Relaxed structures from a DFT study of W(CO)6 adsorbed on bare NiAl(110)

They can include metastable forms and reference structures, such as a clean host or a free molecule. Learned potentials proposed many of the starting structures, and made any amorphous part.

A slab (Al32C6Ni32O6W), relaxed in r2SCAN+rVV10 with the first 32 atoms held:
77
Lattice="11.4299 0 0 -5.7149 8.0822 0 0 0 27" pbc="T T F"
Al 1.429 0 5
Al 4.286 0 5
Al 7.144 0 5
Al 10.001 0 5
Ni 0 2.021 5
Ni 2.857 2.021 5
Ni 5.715 2.021 5
Ni 8.572 2.021 5
Al -1.429 4.041 5
Al 1.429 4.041 5
Al 4.286 4.041 5
Al 7.144 4.041 5
Ni -2.857 6.062 5
Ni 0 6.062 5
Ni 2.857 6.062 5
Ni 5.715 6.062 5
Ni 0 0 7.021
Ni 2.857 0 7.021
Ni 5.715 0 7.021
Ni 8.572 0 7.021
Al -1.429 2.021 7.021
Al 1.429 2.021 7.021
Al 4.286 2.021 7.021
Al 7.144 2.021 7.021
Ni -2.857 4.041 7.021
Ni 0 4.041 7.021
Ni 2.857 4.041 7.021
Ni 5.715 4.041 7.021
Al -4.286 6.062 7.021
Al -1.429 6.062 7.021
Al 1.429 6.062 7.021
Al 4.286 6.062 7.021
Al 1.429 0 9.014
Al 7.144 0.001 9.029
Al 10.025 0.014 8.996
Ni 2.865 2.012 8.992
Ni 5.707 2.019 9.034
Al 4.286 4.042 9.003
Ni 2.866 6.064 9.034
Ni 5.708 6.071 8.992
Al -1.452 8.069 8.995
Ni 8.553 2.036 9.076
Ni 0.015 2.068 9.06
Al -1.429 4.042 9.067
Al 1.435 4.049 9.062
Al 7.138 4.034 9.063
Ni -2.872 6.015 9.06
Ni 0.02 6.047 9.076
Ni 0.008 0.015 10.922
Ni 8.64 0.018 10.882
Ni 2.922 4.037 10.914
Ni 5.651 4.046 10.914
Ni -2.865 8.068 10.922
Ni -0.067 8.066 10.882
Al -1.387 1.995 11.088
Al 1.489 1.988 11.101
Al 4.257 2.002 11.143
Ni 8.491 4.026 11.13
Ni 0.083 4.057 11.129
Al -1.47 6.088 11.088
Al 4.316 6.081 11.143
Al 7.084 6.095 11.102
Al 7.054 1.912 11.205
Al 1.519 6.171 11.204
C 8.164 3.241 12.737
C 0.411 4.842 12.737
O 7.349 2.37 13.089
O 1.225 5.714 13.088
W -1.426 4.04 13.635
C -0.97 2.055 13.945
C -1.875 6.027 13.948
O -0.718 1.031 14.392
O -2.117 7.053 14.396
C 8.671 3.87 15.128
C -0.092 4.207 15.126
O 7.915 3.805 15.982
O 0.666 4.268 15.979

A slab (Al32C6Ni32O6W), relaxed in r2SCAN+rVV10 with the first 32 atoms held:
77
Lattice="11.4299 0 0 -5.7149 8.0822 0 0 0 27" pbc="T T F"
Al 1.429 0 5
Al 4.286 0 5
Al 7.144 0 5
Al 10.001 0 5
Ni 0 2.021 5
Ni 2.857 2.021 5
Ni 5.715 2.021 5
Ni 8.572 2.021 5
Al -1.429 4.041 5
Al 1.429 4.041 5
Al 4.286 4.041 5
Al 7.144 4.041 5
Ni -2.857 6.062 5
Ni 0 6.062 5
Ni 2.857 6.062 5
Ni 5.715 6.062 5
Ni 0 0 7.021
Ni 2.857 0 7.021
Ni 5.715 0 7.021
Ni 8.572 0 7.021
Al -1.429 2.021 7.021
Al 1.429 2.021 7.021
Al 4.286 2.021 7.021
Al 7.144 2.021 7.021
Ni -2.857 4.041 7.021
Ni 0 4.041 7.021
Ni 2.857 4.041 7.021
Ni 5.715 4.041 7.021
Al -4.286 6.062 7.021
Al -1.429 6.062 7.021
Al 1.429 6.062 7.021
Al 4.286 6.062 7.021
Al 1.427 0.012 9.004
Ni 5.714 2.018 9.04
Ni 8.573 2.019 9.034
Al 7.143 4.043 8.996
Ni -2.871 6.074 8.997
Ni 5.727 6.074 8.992
Al -1.42 8.067 9.014
Al 1.43 8.068 9.005
Al 4.278 8.068 9.014
Ni -0.04 2.034 9.081
Ni 2.897 2.035 9.082
Al -1.434 4.044 9.054
Al 1.428 4.022 9.058
Al 4.292 4.044 9.056
Ni 0.009 6.019 9.076
Ni 2.852 6.02 9.069
Ni 0 0.002 10.905
Ni 2.853 0 10.898
Ni 5.785 4.06 10.905
Ni 8.5 4.058 10.906
Ni 0.026 8.051 10.911
Ni 2.838 8.052 10.913
Al 1.431 1.961 11.052
Al 7.144 1.996 11.122
Ni 2.936 4.049 11.109
Ni -0.081 4.055 11.105
Al -1.486 6.109 11.101
Al 4.343 6.104 11.101
Al 4.371 1.919 11.223
Al 9.915 1.931 11.224
Al -4.287 6.091 11.152
Al 1.43 6.077 11.153
C -0.481 3.36 12.711
C 3.342 3.365 12.721
O -1.289 2.52 13.125
O 4.158 2.523 13.116
W 1.437 4.107 13.59
C 1.44 6.166 13.77
C 1.435 2.142 14.175
O 1.445 7.211 14.251
O 1.434 1.117 14.676
C 0.048 4.307 15.028
C 2.819 4.31 15.031
O -0.731 4.392 15.86
O 3.596 4.399 15.864

A slab (Al32C6Ni32O6W), relaxed in r2SCAN+rVV10 with the first 32 atoms held:
77
Lattice="11.4299 0 0 -5.7149 8.0822 0 0 0 27" pbc="T T F"
Al 1.429 0 5
Al 4.286 0 5
Al 7.144 0 5
Al 10.001 0 5
Ni 0 2.021 5
Ni 2.857 2.021 5
Ni 5.715 2.021 5
Ni 8.572 2.021 5
Al -1.429 4.041 5
Al 1.429 4.041 5
Al 4.286 4.041 5
Al 7.144 4.041 5
Ni -2.857 6.062 5
Ni 0 6.062 5
Ni 2.857 6.062 5
Ni 5.715 6.062 5
Ni 0 0 7.021
Ni 2.857 0 7.021
Ni 5.715 0 7.021
Ni 8.572 0 7.021
Al -1.429 2.021 7.021
Al 1.429 2.021 7.021
Al 4.286 2.021 7.021
Al 7.144 2.021 7.021
Ni -2.857 4.041 7.021
Ni 0 4.041 7.021
Ni 2.857 4.041 7.021
Ni 5.715 4.041 7.021
Al -4.286 6.062 7.021
Al -1.429 6.062 7.021
Al 1.429 6.062 7.021
Al 4.286 6.062 7.021
Al 1.429 0.001 9.042
Al 4.286 0.001 9.041
Al 7.143 0.001 9.041
Al 10.001 -0.001 9.041
Ni 0 2.021 9.013
Ni 2.857 2.021 9.015
Ni 5.715 2.021 9.015
Ni 8.572 2.021 9.013
Al -1.429 4.041 9.041
Al 1.429 4.041 9.043
Al 4.286 4.041 9.044
Al 7.143 4.041 9.043
Ni -2.858 6.062 9.014
Ni 0 6.062 9.013
Ni 2.858 6.061 9.014
Ni 5.714 6.061 9.014
Ni 0 0 10.944
Ni 2.858 0 10.946
Ni 5.714 0 10.947
Ni 8.572 0 10.943
Ni -2.856 4.041 10.947
Ni -0.002 4.04 10.947
Ni 2.856 4.042 10.948
Ni 5.716 4.042 10.949
Al -1.429 2.019 11.138
Al 1.428 2.021 11.145
Al 4.286 2.021 11.143
Al 7.144 2.021 11.144
Al -4.287 6.062 11.141
Al -1.429 6.061 11.136
Al 1.429 6.062 11.139
Al 4.287 6.062 11.146
O -1.462 2.098 14.398
O 1.016 5.991 14.428
O -3.639 6.152 14.484
C -1.417 3.06 15.016
C 0.156 5.537 15.03
C -2.798 5.642 15.068
W -1.336 4.738 16.183
C 0.092 3.831 17.339
C 8.639 3.943 17.387
C -1.253 6.398 17.383
O 0.885 3.322 17.984
O 7.832 3.498 18.061
O -1.205 7.323 18.052

A slab (Al32C6Ni32O6W), relaxed in r2SCAN+rVV10 with the first 32 atoms held:
77
Lattice="11.4299 0 0 -5.7149 8.0822 0 0 0 27" pbc="T T F"
Al 1.429 0 5
Al 4.286 0 5
Al 7.144 0 5
Al 10.001 0 5
Ni 0 2.021 5
Ni 2.857 2.021 5
Ni 5.715 2.021 5
Ni 8.572 2.021 5
Al -1.429 4.041 5
Al 1.429 4.041 5
Al 4.286 4.041 5
Al 7.144 4.041 5
Ni -2.857 6.062 5
Ni 0 6.062 5
Ni 2.857 6.062 5
Ni 5.715 6.062 5
Ni 0 0 7.021
Ni 2.857 0 7.021
Ni 5.715 0 7.021
Ni 8.572 0 7.021
Al -1.429 2.021 7.021
Al 1.429 2.021 7.021
Al 4.286 2.021 7.021
Al 7.144 2.021 7.021
Ni -2.857 4.041 7.021
Ni 0 4.041 7.021
Ni 2.857 4.041 7.021
Ni 5.715 4.041 7.021
Al -4.286 6.062 7.021
Al -1.429 6.062 7.021
Al 1.429 6.062 7.021
Al 4.286 6.062 7.021
Al 1.431 0.001 9.007
Al 10.005 0.013 9.016
Ni 0.01 2.045 9.048
Ni 2.853 2.018 8.98
Ni 8.558 2.032 9.032
Al 1.415 4.042 9.036
Ni -2.866 6.04 9.023
Ni 0.012 6.036 9.032
Ni 2.873 6.055 9.025
Al -1.43 8.08 9.006
Al 1.423 8.08 9.011
Ni 5.731 2.028 9.06
Al -1.423 4.038 9.066
Al 4.307 4.037 9.061
Al 7.132 4.043 9.063
Ni 5.695 6.06 9.097
Ni 0.021 0.006 10.906
Ni 5.705 0.015 10.907
Ni 8.559 0.025 10.903
Ni 2.836 4.044 10.895
Ni -2.856 8.081 10.917
Ni -2.86 4.048 10.986
Al 1.46 1.981 11.111
Al 4.236 2.004 11.083
Al 9.999 1.988 11.09
Ni 5.655 4.083 11.129
Al -4.242 6.088 11.119
Al -1.423 6.106 11.062
Al 1.441 6.127 11.09
Al 7.155 2.009 11.196
Ni 0.038 4.056 11.153
Al 4.212 6.154 11.26
C 0.114 4.152 12.898
C 5.413 4.83 12.899
O 4.544 5.667 13.143
W 7.091 3.745 13.427
C 6.162 1.975 13.841
C -3.159 5.384 13.785
O 0.184 4.232 14.04
C 8.713 2.714 14.135
O -2.456 6.188 14.212
O 5.698 1.018 14.274
O 9.57 2.112 14.599
C 6.449 4.149 15.271
O 6.031 4.399 16.306

A slab (Al32C6Ni32O6W), relaxed in rev-vdW-DF2 with the first 32 atoms held:
77
Lattice="11.5225 0 0 -5.7612 8.1476 0 0 0 27.2187" pbc="T T F"
Al 1.441 0 5.04
Al 4.321 0 5.04
Al 7.202 0 5.04
Al 10.082 0 5.04
Ni 0 2.037 5.04
Ni 2.88 2.037 5.04
Ni 5.761 2.037 5.04
Ni 8.641 2.037 5.04
Al -1.441 4.074 5.04
Al 1.441 4.074 5.04
Al 4.321 4.074 5.04
Al 7.202 4.074 5.04
Ni -2.88 6.111 5.04
Ni 0 6.111 5.04
Ni 2.88 6.111 5.04
Ni 5.761 6.111 5.04
Ni 0 0 7.078
Ni 2.88 0 7.078
Ni 5.761 0 7.078
Ni 8.641 0 7.078
Al -1.441 2.037 7.078
Al 1.441 2.037 7.078
Al 4.321 2.037 7.078
Al 7.202 2.037 7.078
Ni -2.88 4.074 7.078
Ni 0 4.074 7.078
Ni 2.88 4.074 7.078
Ni 5.761 4.074 7.078
Al -4.321 6.111 7.078
Al -1.441 6.111 7.078
Al 1.441 6.111 7.078
Al 4.321 6.111 7.078
Al 1.44 0.001 9.087
Al 7.202 0.002 9.1
Al 10.109 0.011 9.068
Ni 2.883 2.033 9.064
Ni 5.754 2.038 9.104
Ni 0.016 2.089 9.13
Ni 8.625 2.052 9.148
Al -1.44 4.075 9.142
Al 1.44 4.086 9.145
Al 4.321 4.075 9.075
Al 7.201 4.064 9.144
Ni -2.897 6.061 9.131
Ni 0.018 6.099 9.148
Ni 2.888 6.113 9.104
Ni 5.758 6.117 9.063
Al -1.468 8.139 9.068
Ni 0.013 0.012 11.013
Ni 8.71 0.017 10.969
Ni 2.945 4.071 11.002
Ni 5.697 4.08 11.002
Ni -2.895 8.14 11.012
Ni -0.067 8.135 10.968
Al -1.396 2.003 11.18
Al 1.497 2.013 11.208
Al 4.292 2.021 11.249
Ni 0.057 4.095 11.234
Ni 8.584 4.058 11.232
Al -1.484 6.149 11.18
Al 4.35 6.13 11.25
Al 7.144 6.139 11.207
Al 7.111 1.93 11.296
Al 1.532 6.222 11.295
C 8.265 3.258 12.862
C 0.377 4.897 12.863
O 7.436 2.382 13.194
O 1.209 5.772 13.193
W -1.443 4.084 13.777
C -0.931 2.104 14.078
C -1.952 6.066 14.067
O -0.647 1.075 14.517
O -2.233 7.098 14.502
C 8.749 3.883 15.278
C -0.12 4.295 15.284
O 7.994 3.801 16.144
O 0.63 4.381 16.152

A slab (Al32C6Ni32O6W), relaxed in vdW-DF2 with the first 32 atoms held:
77
Lattice="11.7522 0 0 -5.8761 8.3101 0 0 0 27.7614" pbc="T T F"
Al 1.469 0 5.141
Al 4.407 0 5.141
Al 7.346 0 5.141
Al 10.283 0 5.141
Ni 0 2.078 5.141
Ni 2.938 2.078 5.141
Ni 5.876 2.078 5.141
Ni 8.814 2.078 5.141
Al -1.469 4.155 5.141
Al 1.469 4.155 5.141
Al 4.407 4.155 5.141
Al 7.346 4.155 5.141
Ni -2.938 6.233 5.141
Ni 0 6.233 5.141
Ni 2.938 6.233 5.141
Ni 5.876 6.233 5.141
Ni 0 0 7.219
Ni 2.938 0 7.219
Ni 5.876 0 7.219
Ni 8.814 0 7.219
Al -1.469 2.078 7.219
Al 1.469 2.078 7.219
Al 4.407 2.078 7.219
Al 7.346 2.078 7.219
Ni -2.938 4.155 7.219
Ni 0 4.155 7.219
Ni 2.938 4.155 7.219
Ni 5.876 4.155 7.219
Al -4.407 6.233 7.219
Al -1.469 6.233 7.219
Al 1.469 6.233 7.219
Al 4.407 6.233 7.219
Ni 2.93 2.085 9.242
Ni 5.884 6.227 9.242
Al 1.469 0.001 9.276
Al 4.385 0.012 9.259
Al 7.345 0.001 9.277
Ni 0.016 2.117 9.264
Ni 5.882 2.09 9.272
Ni 8.787 2.092 9.315
Al -1.469 4.156 9.349
Al 4.407 4.156 9.262
Ni -2.955 6.194 9.264
Ni 0.027 6.219 9.314
Ni 2.932 6.221 9.273
Al 4.429 8.299 9.26
Al 7.371 4.147 9.377
Al 1.443 4.165 9.379
Ni 2.912 0.009 11.245
Ni 8.843 0.008 11.203
Ni 3.009 4.154 11.235
Ni 5.807 4.158 11.236
Ni -5.851 8.303 11.246
Ni -0.03 8.304 11.203
Al 10.329 1.997 11.326
Al -1.515 6.315 11.325
Al 7.304 6.246 11.449
Al 1.508 2.067 11.452
Al 4.383 2.058 11.489
Al 4.431 6.254 11.488
Al 7.248 1.981 11.587
Ni -2.918 4.162 11.56
Ni -0.025 4.153 11.561
Al 1.564 6.332 11.585
C 8.558 3.347 13.281
C 0.253 4.971 13.282
O 7.688 2.464 13.475
O 1.129 5.847 13.474
W -1.475 4.168 14.398
C -0.823 2.18 14.588
C -2.127 6.158 14.57
O -2.486 7.222 14.837
O -0.468 1.116 14.86
C 8.92 3.865 15.936
C -0.13 4.489 15.943
O 8.172 3.729 16.802
O 0.611 4.637 16.813

A slab (Al32C6Ni32O6W), relaxed in rev-vdW-DF2 with the first 32 atoms held:
77
Lattice="11.5225 0 0 -5.7612 8.1476 0 0 0 27.2187" pbc="T T F"
Al 1.441 0 5.04
Al 4.321 0 5.04
Al 7.202 0 5.04
Al 10.082 0 5.04
Ni 0 2.037 5.04
Ni 2.88 2.037 5.04
Ni 5.761 2.037 5.04
Ni 8.641 2.037 5.04
Al -1.441 4.074 5.04
Al 1.441 4.074 5.04
Al 4.321 4.074 5.04
Al 7.202 4.074 5.04
Ni -2.88 6.111 5.04
Ni 0 6.111 5.04
Ni 2.88 6.111 5.04
Ni 5.761 6.111 5.04
Ni 0 0 7.078
Ni 2.88 0 7.078
Ni 5.761 0 7.078
Ni 8.641 0 7.078
Al -1.441 2.037 7.078
Al 1.441 2.037 7.078
Al 4.321 2.037 7.078
Al 7.202 2.037 7.078
Ni -2.88 4.074 7.078
Ni 0 4.074 7.078
Ni 2.88 4.074 7.078
Ni 5.761 4.074 7.078
Al -4.321 6.111 7.078
Al -1.441 6.111 7.078
Al 1.441 6.111 7.078
Al 4.321 6.111 7.078
Ni 2.879 2.033 9.049
Al 1.444 0 9.08
Al 10.084 0.01 9.089
Ni 5.778 2.045 9.133
Ni 8.624 2.045 9.104
Ni 0.008 2.059 9.123
Al -1.436 4.066 9.146
Al 1.424 4.071 9.112
Al 4.345 4.069 9.137
Al 7.19 4.072 9.139
Ni -2.887 6.084 9.091
Ni 0.012 6.079 9.107
Ni 2.893 6.1 9.09
Al -1.441 8.142 9.078
Al 1.434 8.142 9.084
Ni 5.741 6.104 9.171
Ni 0.017 0.005 10.995
Ni 5.752 0.009 10.995
Ni 8.626 0.022 10.995
Ni 2.863 4.073 10.982
Ni -2.874 8.145 11.007
Ni 8.633 4.079 11.083
Al 1.476 1.992 11.209
Al 4.274 2.02 11.183
Al 10.076 2 11.188
Ni 5.708 4.12 11.225
Al -4.279 6.143 11.204
Al -1.434 6.151 11.164
Al 1.455 6.171 11.193
Al 7.209 2.019 11.299
Ni 0.035 4.079 11.252
Al 4.242 6.203 11.355
C 0.133 4.144 13.014
C 5.479 4.868 13.025
O 4.603 5.71 13.26
W 7.138 3.748 13.544
C -3.157 5.367 13.873
C 6.136 2.012 13.964
C 8.741 2.664 14.238
O 0.213 4.196 14.165
O -2.436 6.17 14.295
O 5.624 1.07 14.398
O 9.591 2.037 14.703
C 6.551 4.176 15.409
O 6.168 4.447 16.461

A slab (Al32C6Ni32O6W), relaxed in vdW-DF2 with the first 32 atoms held:
77
Lattice="11.7522 0 0 -5.8761 8.3101 0 0 0 27.7614" pbc="T T F"
Al 1.469 0 5.141
Al 4.407 0 5.141
Al 7.346 0 5.141
Al 10.283 0 5.141
Ni 0 2.078 5.141
Ni 2.938 2.078 5.141
Ni 5.876 2.078 5.141
Ni 8.814 2.078 5.141
Al -1.469 4.155 5.141
Al 1.469 4.155 5.141
Al 4.407 4.155 5.141
Al 7.346 4.155 5.141
Ni -2.938 6.233 5.141
Ni 0 6.233 5.141
Ni 2.938 6.233 5.141
Ni 5.876 6.233 5.141
Ni 0 0 7.219
Ni 2.938 0 7.219
Ni 5.876 0 7.219
Ni 8.814 0 7.219
Al -1.469 2.078 7.219
Al 1.469 2.078 7.219
Al 4.407 2.078 7.219
Al 7.346 2.078 7.219
Ni -2.938 4.155 7.219
Ni 0 4.155 7.219
Ni 2.938 4.155 7.219
Ni 5.876 4.155 7.219
Al -4.407 6.233 7.219
Al -1.469 6.233 7.219
Al 1.469 6.233 7.219
Al 4.407 6.233 7.219
Ni 2.942 2.079 9.225
Ni 2.943 6.22 9.229
Al 1.47 0.003 9.28
Al 10.287 -0.001 9.28
Ni 0.006 2.106 9.293
Ni 5.89 2.067 9.285
Ni 8.79 2.088 9.271
Al 4.436 4.147 9.317
Al 7.331 4.142 9.327
Al 1.452 4.151 9.346
Ni -2.954 6.203 9.265
Ni 0.001 6.191 9.292
Ni 5.886 6.221 9.267
Al -1.473 8.298 9.28
Al 1.468 8.298 9.28
Al -1.469 4.149 9.373
Ni 8.8 0.012 11.242
Ni 2.981 4.157 11.246
Ni -5.871 8.308 11.248
Ni 0.011 8.309 11.237
Ni 8.738 4.159 11.341
Ni -2.941 8.296 11.25
Al 1.52 2.03 11.428
Al 10.271 2.037 11.372
Al 4.38 2.061 11.421
Ni 5.889 4.165 11.368
Al -1.484 6.272 11.399
Al 1.514 6.274 11.425
Al 4.389 6.258 11.435
Al -4.421 6.256 11.471
Al 7.331 2.068 11.601
Ni 0.016 4.152 11.574
C 0.091 4.144 13.383
W 7.314 3.699 14.252
C 5.687 5.006 14.402
C -3.113 5.309 14.426
C 5.993 2.1 14.473
C 8.911 2.378 14.469
O 0.147 4.137 14.535
O 5.263 1.241 14.736
O 9.783 1.656 14.716
O 4.797 5.703 14.657
O -2.383 6.169 14.688
C 7.307 3.712 16.277
O 7.304 3.719 17.434
